Relaxed structures from a DFT study of these cases:
- Cl on S's site with added H near the interface of amorphous HfO2 on monolayer MoS2
- Cl on S's site near the interface of amorphous HfO2 on monolayer MoS2

They can include metastable forms and reference structures, such as a clean host or a free molecule. Learned potentials proposed many of the starting structures, and made any amorphous part.

A periodic cell (ClH9Hf46Mo16O96S31, charge +1, net moment 1 μB), relaxed in r2SCAN+rVV10:
199
Lattice="12.6898 0 0 0 10.9897 0 0 0 19.6023" pbc="T T T"
S 1.459 1.365 1.543
S 7.787 1.383 1.451
S 10.979 1.383 1.507
S 6.147 4.119 1.533
S 9.375 4.102 1.494
S 12.569 4.107 1.513
S 10.967 6.848 1.461
S 1.454 6.87 1.518
S 7.756 6.851 1.481
S 6.181 9.596 1.508
S 9.378 9.634 1.483
S 12.574 9.627 1.477
S 3.03 9.651 1.544
S 4.592 1.384 1.597
S 3.036 4.119 1.579
S 4.575 6.893 1.567
Mo 6.25 0.437 3.004
Mo 9.365 0.474 3.031
Mo 7.772 3.209 3.045
Mo 9.363 5.949 3.023
Mo 7.776 8.685 3.033
Mo 10.976 8.69 3.006
Mo 12.536 0.447 3.072
Mo 2.993 0.459 3.137
Mo 1.438 3.199 3.113
Mo 4.599 3.229 3.143
Mo 10.962 3.211 3.068
Mo 3.014 5.962 3.116
Mo 6.189 5.96 3.079
Mo 12.545 5.951 3.052
Mo 1.438 8.701 3.07
Mo 4.602 8.717 3.109
S 9.38 9.592 4.535
S 7.775 1.378 4.6
S 10.919 1.368 4.621
S 6.229 4.143 4.638
S 9.359 4.134 4.601
S 12.527 4.141 4.633
S 1.413 6.876 4.642
S 7.799 6.876 4.601
S 10.934 6.868 4.567
S 6.226 9.633 4.626
S 12.529 9.588 4.594
S 1.376 1.359 4.654
S 3.009 4.15 4.689
S 4.622 6.881 4.658
S 3 9.598 4.661
Cl 4.496 1.44 4.867
H 9.024 10.131 6.586
H 11.257 7.452 6.922
H 9.074 3.377 7.126
O 2.456 2.035 7.236
O 12.059 2.584 7.343
H 6.226 5.451 7.344
O 11.915 10.642 7.285
O 9.182 10.757 7.308
O 12.112 7.511 7.368
Hf 10.767 1.18 7.55
O 6.66 6.302 7.52
O 1.529 4.76 7.605
O 3.586 6.633 7.568
O 5.231 3.891 7.734
O 4.247 9.753 7.746
O 8.981 2.806 7.91
H 8.024 0.585 7.962
O 1.863 9.737 7.961
Hf 3.513 4.765 8.24
Hf 3.039 0.483 8.286
O 5.072 1.066 8.275
O 10.948 4.979 8.3
Hf 1.025 2.842 8.367
O 7.553 8.958 8.449
Hf 12.642 9.259 8.438
Hf 0.029 5.803 8.544
Hf 3.203 8.197 8.626
Hf 6.431 2.644 8.656
O 7.481 0.681 8.795
Hf 5.906 10.137 8.752
O 1.257 7.469 9.066
Hf 7.162 7.018 9.233
O 1.004 1.085 9.306
O 10.399 0.655 9.435
O 9.066 6.415 9.414
O 10.689 8.803 9.428
Hf 9.101 9.958 9.423
O 7.404 4.385 9.534
O 5.264 8.101 9.533
O 2.926 3.237 9.576
Hf 9.552 4.385 9.553
O 0.511 4.229 9.902
O 3.645 5.603 10.117
O 3.157 0.165 10.278
O 12.116 6.506 10.422
O 0.451 9.663 10.397
O 5.865 2.52 10.527
O 11.008 3.157 10.55
O 5.871 10.581 10.669
O 3.039 8.302 10.759
O 8.423 8.513 10.848
O 8.408 2.593 11.035
Hf 10.166 7.302 10.972
O 6.467 6.233 11.067
Hf 1.134 0.508 11.207
Hf 0.838 7.855 11.18
O 8.674 10.948 11.228
Hf 10.193 1.54 11.3
Hf 4.579 6.977 11.301
Hf 2.882 4.035 11.427
O 10.191 5.296 11.375
Hf 6.936 1.101 11.616
Hf 6.804 4.186 11.559
Hf 12.134 4.644 11.616
Hf 4.066 10.216 11.793
O 1.455 5.495 11.929
O 1.76 2.317 12.082
O 11.611 8.23 12.112
O 11.99 0.767 12.153
O 4.83 4.314 12.237
O 5.248 8.631 12.458
O 2.168 10.333 12.521
O 4.833 0.697 12.832
Hf 8.219 9.311 12.764
O 8.168 4.706 13.022
O 9.249 7.41 12.995
O 1.483 7.946 13.025
O 6.78 2.534 13.122
O 3.718 6.607 13.128
O 9.757 1.71 13.283
O 7.237 10.946 13.337
O 12.28 3.594 13.357
O 9.945 9.856 13.442
O 12.177 6.176 13.644
O 2.748 4.068 13.656
Hf 1.755 6.113 13.983
Hf 11.154 0.385 14.119
Hf 1.301 2.628 14.141
Hf 11.045 7.965 14.059
O 5.989 5.975 14.172
Hf 8.517 3.057 14.296
Hf 5.008 7.784 14.329
Hf 4.614 4.483 14.436
Hf 8.026 6.312 14.393
O 7.158 8.341 14.392
Hf 1.6 9.498 14.378
Hf 5.896 0.926 14.54
O 12.239 9.623 14.52
O 1.705 0.585 14.666
O 3.551 9.145 14.831
O 4.702 2.495 15.119
O 9.971 6.187 15.124
Hf 11.547 4.812 15.164
O 12.421 1.783 15.332
O 0.915 4.597 15.314
O 1.361 7.57 15.369
O 10.172 3.294 15.452
O 7.788 4.558 15.509
O 3.415 5.845 15.456
O 7.496 1.836 15.569
O 5.663 10.322 15.689
O 10.157 0.557 15.788
O 9.895 8.741 15.846
O 2.227 2.633 16.114
O 11.964 6.609 16.369
O 5.218 7.816 16.355
O 7.824 6.95 16.464
O 5.262 4.505 16.574
Hf 7.063 8.91 16.606
O 1.617 9.709 16.629
Hf 1.25 0.753 16.716
Hf 3.871 9.545 16.854
Hf 11.2 2.12 17.026
Hf 4.191 2.499 17.107
O 11.802 4.131 17.149
Hf 10.141 7.142 17.089
O 8.046 10.566 17.141
Hf 0.793 7.772 17.232
O 3.308 0.561 17.303
Hf 1.19 4.024 17.293
Hf 7.176 5.093 17.329
Hf 10.228 10.217 17.337
O 12.045 0.149 17.39
Hf 3.774 6.029 17.429
Hf 7.717 1.581 17.547
O 1.589 5.968 17.826
O 3.038 7.947 17.797
O 5.761 1.601 17.913
O 11.56 8.497 17.919
O 0.503 2.247 18.005
O 3.215 4.048 18.049
O 5.627 9.441 18.146
O 9.729 1.297 18.181
O 7.804 3.468 18.155
O 9.148 5.685 18.206
O 8.889 8.536 18.212
O 5.643 6.106 18.492
H 9.53 4.912 18.639
H 5.823 10.293 18.565
H 5.801 6.893 19.029
H 8.764 8.38 19.155

A periodic cell (ClH9Hf46Mo16O96S31, charge +1, net moment 1 μB), relaxed in r2SCAN+rVV10:
199
Lattice="12.6898 0 0 0 10.9897 0 0 0 19.6023" pbc="T T T"
S 1.309 1.421 1.517
S 10.818 1.43 1.544
S 9.223 4.143 1.532
S 2.901 4.181 1.549
S 6.047 4.175 1.535
S 12.418 4.153 1.516
S 1.315 6.92 1.495
S 4.455 6.943 1.532
S 7.64 6.926 1.489
S 10.831 6.908 1.468
S 2.89 9.702 1.503
S 6.061 9.687 1.508
S 9.244 9.719 1.52
S 12.427 9.683 1.47
S 7.638 1.422 1.567
S 4.438 1.455 1.55
Mo 6.031 0.498 3.026
Mo 9.234 6.015 3.037
Mo 12.417 6.004 3.047
Mo 10.847 8.748 3.021
Mo 1.308 8.752 3.046
Mo 2.858 0.514 3.093
Mo 9.245 0.517 3.122
Mo 12.419 0.499 3.073
Mo 1.312 3.251 3.095
Mo 4.477 3.295 3.108
Mo 7.63 3.272 3.116
Mo 10.829 3.263 3.095
Mo 2.886 6.021 3.088
Mo 6.061 6.027 3.072
Mo 4.469 8.775 3.07
Mo 7.657 8.755 3.052
S 1.277 1.413 4.643
S 10.858 1.419 4.646
S 6.058 4.229 4.65
S 9.247 4.231 4.633
S 12.416 4.197 4.638
S 1.295 6.931 4.624
S 7.663 6.936 4.61
S 10.82 6.923 4.577
S 4.481 6.951 4.636
S 9.265 9.618 4.584
S 12.419 9.636 4.593
S 2.872 9.659 4.627
S 6.079 9.668 4.617
Cl 4.457 1.449 4.745
S 2.887 4.203 4.659
S 7.914 1.598 4.926
H 6.829 0.844 5.247
H 9.123 10.08 6.713
H 11.188 7.412 7.077
O 2.492 2.003 7.187
H 9.061 3.396 7.185
O 12.081 2.562 7.307
O 11.883 10.645 7.251
H 6.305 5.412 7.436
O 12.105 7.496 7.364
O 9.143 10.802 7.351
O 6.717 6.289 7.534
Hf 10.737 1.192 7.583
O 1.603 4.752 7.592
O 3.643 6.615 7.604
O 5.332 3.858 7.763
O 4.306 9.783 7.803
O 8.98 2.798 7.948
O 1.899 9.767 7.944
O 5.18 1.073 8.219
Hf 3.094 0.497 8.313
Hf 1.055 2.841 8.324
Hf 3.605 4.725 8.264
O 11.012 4.974 8.335
Hf 12.651 9.272 8.4
O 7.566 8.966 8.47
Hf 0.101 5.802 8.561
Hf 3.252 8.208 8.624
Hf 6.593 2.579 8.67
Hf 5.977 10.194 8.846
O 1.292 7.501 9.037
O 7.499 0.664 9.245
O 1.041 1.098 9.28
Hf 7.204 7.029 9.256
O 9.113 6.42 9.421
O 10.7 8.832 9.398
Hf 9.097 10.048 9.416
O 10.49 0.688 9.465
O 2.98 3.18 9.554
O 7.47 4.392 9.553
Hf 9.608 4.389 9.614
O 5.295 8.076 9.562
O 0.585 4.239 9.884
O 3.708 5.538 10.142
O 3.167 0.163 10.312
O 0.438 9.691 10.346
O 12.196 6.532 10.437
O 5.937 2.526 10.52
O 11.121 3.176 10.576
O 3.053 8.274 10.753
O 8.442 8.528 10.846
O 5.787 10.564 10.776
Hf 10.216 7.338 10.94
O 8.552 2.641 11.012
O 6.5 6.216 11.088
Hf 1.158 0.507 11.182
Hf 0.879 7.923 11.169
Hf 10.31 1.56 11.335
Hf 4.616 6.958 11.297
O 8.874 10.922 11.318
Hf 7.1 1.053 11.433
Hf 2.943 3.974 11.431
O 10.262 5.327 11.381
Hf 6.845 4.154 11.556
Hf 12.206 4.658 11.631
O 1.52 5.413 11.949
Hf 4.035 10.178 11.857
O 1.791 2.288 12.077
O 11.645 8.253 12.124
O 12.05 0.747 12.206
O 4.883 4.249 12.27
O 5.238 8.592 12.479
O 2.067 10.232 12.48
Hf 8.268 9.288 12.763
O 4.542 0.619 13.045
O 6.858 2.428 13.041
O 8.201 4.672 13.031
O 9.287 7.384 12.986
O 1.513 7.872 13.026
O 3.764 6.543 13.138
O 7.139 10.869 13.184
O 9.813 1.682 13.311
O 12.316 3.562 13.361
O 9.964 9.821 13.526
O 12.205 6.137 13.635
O 2.794 4.008 13.67
Hf 1.8 6.059 13.98
Hf 11.192 0.343 14.146
Hf 1.335 2.581 14.134
Hf 11.073 7.928 14.058
O 6.033 5.946 14.193
Hf 8.546 3.013 14.284
Hf 5.039 7.742 14.33
Hf 5.905 0.883 14.447
Hf 4.651 4.457 14.437
Hf 8.068 6.28 14.391
O 7.199 8.312 14.392
Hf 1.615 9.442 14.376
O 12.265 9.573 14.56
O 1.72 0.529 14.663
O 3.573 9.098 14.828
O 4.802 2.498 15.138
O 10.009 6.162 15.129
Hf 11.581 4.771 15.161
O 0.95 4.551 15.312
O 12.459 1.75 15.351
O 1.395 7.521 15.372
O 7.534 1.784 15.538
O 10.198 3.264 15.465
O 7.827 4.524 15.515
O 3.447 5.807 15.471
O 5.724 10.298 15.668
O 10.195 0.529 15.821
O 9.928 8.71 15.884
O 2.28 2.585 16.105
O 12.004 6.559 16.381
O 5.259 7.792 16.36
O 7.864 6.93 16.477
O 5.302 4.499 16.609
Hf 7.101 8.896 16.575
O 1.656 9.667 16.64
Hf 1.291 0.711 16.713
Hf 3.909 9.505 16.84
Hf 11.238 2.088 17.037
Hf 4.247 2.451 17.1
Hf 10.186 7.104 17.1
O 11.847 4.09 17.156
Hf 0.84 7.724 17.233
O 8.091 10.524 17.186
O 3.354 0.521 17.302
Hf 1.24 3.979 17.281
Hf 7.207 5.07 17.326
O 12.086 0.118 17.421
Hf 3.818 5.982 17.438
Hf 10.274 10.177 17.36
Hf 7.761 1.555 17.503
O 1.638 5.918 17.847
O 3.084 7.91 17.806
O 5.815 1.557 17.933
O 11.626 8.452 17.936
O 0.56 2.213 18.016
O 3.263 3.99 18.058
O 5.668 9.433 18.138
O 9.757 1.287 18.203
O 7.821 3.439 18.162
O 9.19 5.653 18.231
O 8.978 8.497 18.266
O 5.683 6.117 18.523
H 5.864 10.318 18.486
H 9.571 4.842 18.586
H 5.843 6.987 18.911
H 8.848 8.275 19.192

A periodic cell (ClH9Hf46Mo16O96S31, charge +2), relaxed in r2SCAN+rVV10:
199
Lattice="12.6898 0 0 0 10.9897 0 0 0 19.6023" pbc="T T T"
S 10.877 7.12 1.449
S 12.482 9.909 1.438
S 1.367 1.657 1.493
S 7.679 1.659 1.492
S 10.879 1.672 1.501
S 2.959 4.423 1.533
S 6.093 4.407 1.514
S 9.289 4.375 1.511
S 12.469 4.387 1.498
S 7.684 7.141 1.473
S 1.365 7.15 1.482
S 4.511 7.189 1.525
S 2.945 9.94 1.489
S 6.112 9.948 1.507
S 9.292 9.933 1.455
S 4.519 1.685 1.556
Mo 12.458 0.73 3.038
Mo 9.283 0.75 3.04
Mo 9.281 6.233 3.026
Mo 12.464 6.234 3.036
Mo 1.356 8.987 3.027
Mo 7.703 8.984 3.015
Mo 10.891 8.973 2.979
Mo 2.914 0.753 3.074
Mo 6.128 0.753 3.08
Mo 1.364 3.487 3.07
Mo 4.53 3.527 3.093
Mo 7.688 3.489 3.061
Mo 10.881 3.487 3.078
Mo 2.939 6.259 3.078
Mo 6.112 6.254 3.057
Mo 4.53 9.022 3.061
S 9.311 9.866 4.525
S 1.311 1.648 4.602
S 10.864 1.631 4.623
S 7.716 1.663 4.624
S 2.939 4.433 4.644
S 6.128 4.443 4.625
S 9.281 4.419 4.615
S 12.465 4.42 4.624
S 1.342 7.168 4.609
S 4.537 7.185 4.623
S 7.713 7.169 4.591
S 10.862 7.161 4.556
S 2.914 9.908 4.609
S 6.151 9.898 4.608
S 12.452 9.869 4.558
Cl 4.523 1.672 4.719
H 4.721 8.975 6.646
H 8.951 10.079 6.719
O 2.467 1.831 7.127
H 11.23 7.228 7.088
H 9.113 3.317 7.168
H 6.362 5.346 7.428
O 12.139 7.327 7.399
O 11.989 10.59 7.37
O 9.203 10.721 7.389
O 4.483 9.416 7.47
Hf 10.778 1.123 7.625
O 12.188 2.443 7.57
O 1.64 4.593 7.645
O 6.681 6.254 7.559
O 3.64 6.609 7.579
O 5.328 3.768 7.703
O 9.045 2.715 7.928
O 1.948 9.54 7.871
Hf 3.095 0.254 8.082
O 5.131 0.914 8.093
Hf 3.652 4.73 8.21
Hf 1.235 2.693 8.441
O 11.04 4.856 8.367
Hf 12.645 9.11 8.434
O 7.484 8.956 8.48
Hf 0.12 5.653 8.585
Hf 6.543 2.491 8.664
Hf 3.253 8.085 8.794
Hf 5.903 10.173 8.946
O 1.314 7.345 9.101
O 7.426 0.616 9.246
Hf 7.171 7.035 9.265
O 1.571 0.913 9.435
O 9.075 6.32 9.403
O 10.684 8.766 9.379
Hf 9.063 9.995 9.421
O 10.476 0.631 9.494
O 3.095 3.155 9.521
O 7.445 4.234 9.52
Hf 9.577 4.313 9.604
O 5.254 7.921 9.655
O 3.835 10.266 9.752
O 0.728 4.111 10.044
O 3.589 5.559 10.071
O 12.129 6.413 10.402
O 0.487 9.566 10.354
O 5.875 2.432 10.52
O 11.11 3.117 10.595
O 8.433 8.461 10.814
Hf 10.168 7.265 10.927
O 3.031 8.049 10.937
O 6.098 10.285 10.931
O 8.507 2.585 11.061
O 6.559 6.126 11.078
Hf 0.866 7.725 11.211
Hf 1.034 0.379 11.305
Hf 2.723 3.972 11.328
O 8.839 10.878 11.317
Hf 10.237 1.518 11.357
O 10.194 5.252 11.398
Hf 4.623 6.674 11.415
Hf 7.048 1.01 11.51
Hf 6.807 4.09 11.538
Hf 12.123 4.608 11.675
Hf 4.174 9.907 11.73
O 1.717 2.218 12.049
O 1.432 5.535 11.952
O 4.787 4.431 12.143
O 11.609 8.156 12.1
O 11.969 0.654 12.222
O 2.223 10.273 12.392
O 5.291 8.41 12.491
Hf 8.188 9.252 12.739
O 4.716 0.484 12.818
O 8.141 4.633 13.04
O 9.226 7.348 12.976
O 6.75 2.452 13.056
O 1.441 7.905 13.074
O 9.772 1.659 13.332
O 3.697 6.515 13.281
O 7.261 10.917 13.321
O 12.265 3.517 13.371
O 9.911 9.758 13.506
O 2.71 3.991 13.585
O 12.147 6.097 13.654
Hf 1.726 6.052 14.024
Hf 11.014 7.91 14.042
Hf 1.285 2.557 14.135
Hf 11.096 0.289 14.189
O 5.979 5.909 14.206
Hf 8.478 2.985 14.298
Hf 5.827 0.84 14.43
Hf 4.556 4.453 14.414
Hf 8.024 6.249 14.393
Hf 5.021 7.724 14.391
O 7.165 8.285 14.416
Hf 1.597 9.436 14.386
O 12.232 9.55 14.532
O 1.685 0.512 14.621
O 3.537 9.071 14.842
O 4.693 2.459 15.07
O 9.966 6.163 15.136
Hf 11.516 4.749 15.196
O 0.885 4.515 15.314
O 12.406 1.697 15.352
O 1.353 7.506 15.404
O 7.438 1.773 15.541
O 10.143 3.236 15.478
O 7.803 4.506 15.527
O 3.329 5.676 15.535
O 5.663 10.245 15.655
O 10.11 0.506 15.848
O 9.897 8.707 15.905
O 2.22 2.562 16.093
O 11.961 6.515 16.425
O 5.207 7.744 16.407
O 7.814 6.909 16.49
O 5.254 4.442 16.593
Hf 7.06 8.874 16.598
O 1.606 9.65 16.627
Hf 1.235 0.691 16.705
Hf 3.857 9.481 16.863
Hf 11.183 2.058 17.048
Hf 4.201 2.436 17.07
Hf 10.141 7.093 17.111
O 11.798 4.053 17.173
O 8.033 10.504 17.211
O 3.303 0.499 17.28
Hf 1.191 3.952 17.289
Hf 7.156 5.043 17.329
Hf 0.789 7.697 17.266
O 12.032 0.09 17.417
Hf 10.217 10.156 17.403
Hf 7.703 1.536 17.499
Hf 3.754 5.938 17.469
O 3.018 7.882 17.819
O 5.756 1.533 17.914
O 1.584 5.883 17.887
O 0.517 2.178 18.014
O 11.583 8.434 17.96
O 3.211 3.941 18.07
O 9.708 1.263 18.221
O 7.771 3.416 18.172
O 9.141 5.632 18.223
O 5.613 9.421 18.153
O 8.928 8.479 18.283
O 5.621 6.061 18.539
H 5.809 10.309 18.494
H 9.529 4.826 18.583
H 5.78 6.935 18.921
H 8.772 8.226 19.198

A periodic cell (ClH9Hf46Mo16O96S31, charge +2), relaxed in r2SCAN+rVV10:
199
Lattice="12.6898 0 0 0 10.9897 0 0 0 19.6023" pbc="T T T"
S 1.388 1.483 1.518
S 7.703 1.486 1.497
S 10.909 1.498 1.518
S 6.111 4.247 1.511
S 9.316 4.212 1.508
S 12.5 4.22 1.509
S 2.976 4.253 1.546
S 1.392 6.986 1.5
S 4.53 7.022 1.541
S 7.709 6.987 1.483
S 10.905 6.963 1.461
S 12.507 9.743 1.468
S 2.969 9.766 1.509
S 6.137 9.771 1.528
S 9.318 9.763 1.486
S 4.539 1.508 1.569
Mo 9.305 6.069 3.029
Mo 12.489 6.066 3.047
Mo 7.725 8.819 3.043
Mo 10.916 8.807 3.007
Mo 2.936 0.574 3.094
Mo 6.155 0.58 3.091
Mo 9.307 0.585 3.055
Mo 12.483 0.562 3.068
Mo 1.388 3.317 3.091
Mo 7.711 3.323 3.055
Mo 10.906 3.322 3.081
Mo 4.552 3.361 3.096
Mo 2.963 6.088 3.094
Mo 6.137 6.089 3.064
Mo 1.384 8.817 3.05
Mo 4.553 8.85 3.083
S 1.343 1.477 4.634
S 7.739 1.503 4.628
S 10.879 1.476 4.631
S 6.155 4.273 4.625
S 9.302 4.252 4.613
S 12.485 4.255 4.632
S 1.365 6.995 4.628
S 4.564 7.014 4.638
S 7.739 6.997 4.6
S 10.883 6.984 4.569
S 2.946 9.727 4.635
S 6.165 9.73 4.639
S 9.334 9.704 4.556
S 12.481 9.698 4.585
Cl 4.545 1.503 4.715
S 2.968 4.263 4.657
H 9.046 10.147 6.697
H 11.122 7.204 7.142
H 4.898 1.4 7.241
H 9.141 3.417 7.201
O 2.575 1.845 7.294
O 12.155 2.52 7.33
O 11.898 10.574 7.301
H 6.346 5.42 7.371
O 12.039 7.363 7.402
O 9.162 10.819 7.378
O 6.764 6.284 7.512
Hf 10.797 1.154 7.601
O 1.657 4.681 7.613
O 3.697 6.54 7.58
O 5.65 1.073 7.755
O 5.399 3.786 7.805
O 1.769 9.509 7.82
O 4.207 9.845 7.937
O 9.013 2.809 7.952
Hf 3.673 4.669 8.298
O 11.021 4.904 8.342
Hf 2.678 0.21 8.351
Hf 1.116 2.82 8.368
Hf 12.514 9.123 8.432
O 7.565 8.942 8.471
Hf 0.12 5.716 8.583
Hf 3.252 8.089 8.625
Hf 6.819 2.654 8.676
Hf 5.997 10.159 8.78
O 1.323 7.368 9.068
O 7.488 0.633 9.276
O 0.928 1.013 9.277
Hf 7.224 6.969 9.268
O 9.161 6.431 9.422
O 10.668 8.814 9.425
Hf 9.072 10.051 9.433
O 10.482 0.673 9.481
O 5.304 8.018 9.524
O 2.975 3.178 9.587
O 7.502 4.474 9.553
Hf 9.639 4.4 9.651
O 0.577 4.172 9.915
O 3.728 5.528 10.147
O 3.089 0.14 10.299
O 0.468 9.612 10.325
O 5.955 2.53 10.448
O 12.168 6.5 10.428
O 11.107 3.167 10.627
O 3.06 8.248 10.744
O 5.709 10.568 10.683
O 8.517 2.626 10.934
O 8.423 8.515 10.858
Hf 10.204 7.328 10.983
O 6.507 6.202 11.115
Hf 1.098 0.472 11.231
Hf 0.889 7.847 11.184
Hf 10.271 1.548 11.346
Hf 4.629 6.951 11.312
O 8.84 10.916 11.333
Hf 7.038 1.023 11.413
O 10.253 5.319 11.425
Hf 2.928 3.969 11.455
Hf 6.829 4.135 11.572
Hf 12.194 4.643 11.675
Hf 4.007 10.168 11.839
O 1.508 5.431 11.942
O 1.762 2.264 12.079
O 11.655 8.227 12.137
O 12.006 0.707 12.21
O 4.874 4.219 12.277
O 5.223 8.6 12.471
O 2.052 10.227 12.492
Hf 8.253 9.276 12.776
O 4.559 0.634 12.975
O 6.859 2.41 13.013
O 8.184 4.652 13.034
O 9.281 7.374 13.001
O 1.52 7.866 13.04
O 3.762 6.528 13.14
O 7.092 10.84 13.161
O 9.788 1.679 13.311
O 12.305 3.541 13.382
O 9.953 9.807 13.531
O 12.198 6.114 13.638
O 2.771 4.002 13.671
Hf 1.788 6.053 13.999
Hf 11.065 7.916 14.08
Hf 11.163 0.333 14.169
Hf 1.324 2.566 14.156
O 6.016 5.94 14.197
Hf 8.527 3.002 14.3
Hf 5.031 7.746 14.335
Hf 5.882 0.87 14.441
Hf 8.051 6.269 14.399
O 7.183 8.301 14.394
Hf 1.599 9.43 14.396
Hf 4.634 4.454 14.452
O 12.249 9.569 14.57
O 1.71 0.519 14.674
O 3.559 9.093 14.833
O 4.774 2.481 15.128
O 9.993 6.146 15.135
Hf 11.564 4.758 15.18
O 0.935 4.541 15.329
O 12.441 1.733 15.364
O 1.375 7.513 15.383
O 7.503 1.764 15.527
O 10.179 3.25 15.474
O 7.802 4.512 15.518
O 3.425 5.8 15.477
O 5.705 10.289 15.664
O 10.164 0.522 15.834
O 9.914 8.7 15.891
O 2.258 2.573 16.118
O 11.984 6.56 16.377
O 5.243 7.785 16.361
O 7.846 6.916 16.476
O 5.279 4.483 16.604
Hf 7.085 8.883 16.588
O 1.637 9.655 16.649
Hf 1.271 0.699 16.728
Hf 3.893 9.495 16.851
Hf 11.217 2.075 17.054
Hf 4.229 2.439 17.1
Hf 10.164 7.094 17.108
O 11.826 4.082 17.169
Hf 0.817 7.715 17.25
O 8.071 10.515 17.186
O 3.336 0.51 17.309
Hf 1.22 3.968 17.3
Hf 7.188 5.059 17.332
O 12.063 0.104 17.426
Hf 3.794 5.971 17.447
Hf 10.25 10.166 17.378
Hf 7.741 1.542 17.501
O 3.067 7.898 17.811
O 5.798 1.549 17.929
O 1.615 5.909 17.858
O 0.535 2.199 18.027
O 11.601 8.438 17.951
O 3.244 3.979 18.062
O 5.652 9.419 18.147
O 9.736 1.269 18.215
O 7.81 3.426 18.157
O 9.163 5.645 18.233
O 8.942 8.486 18.262
O 5.661 6.104 18.52
H 5.849 10.298 18.506
H 9.544 4.839 18.6
H 5.82 6.969 18.92
H 8.799 8.259 19.185
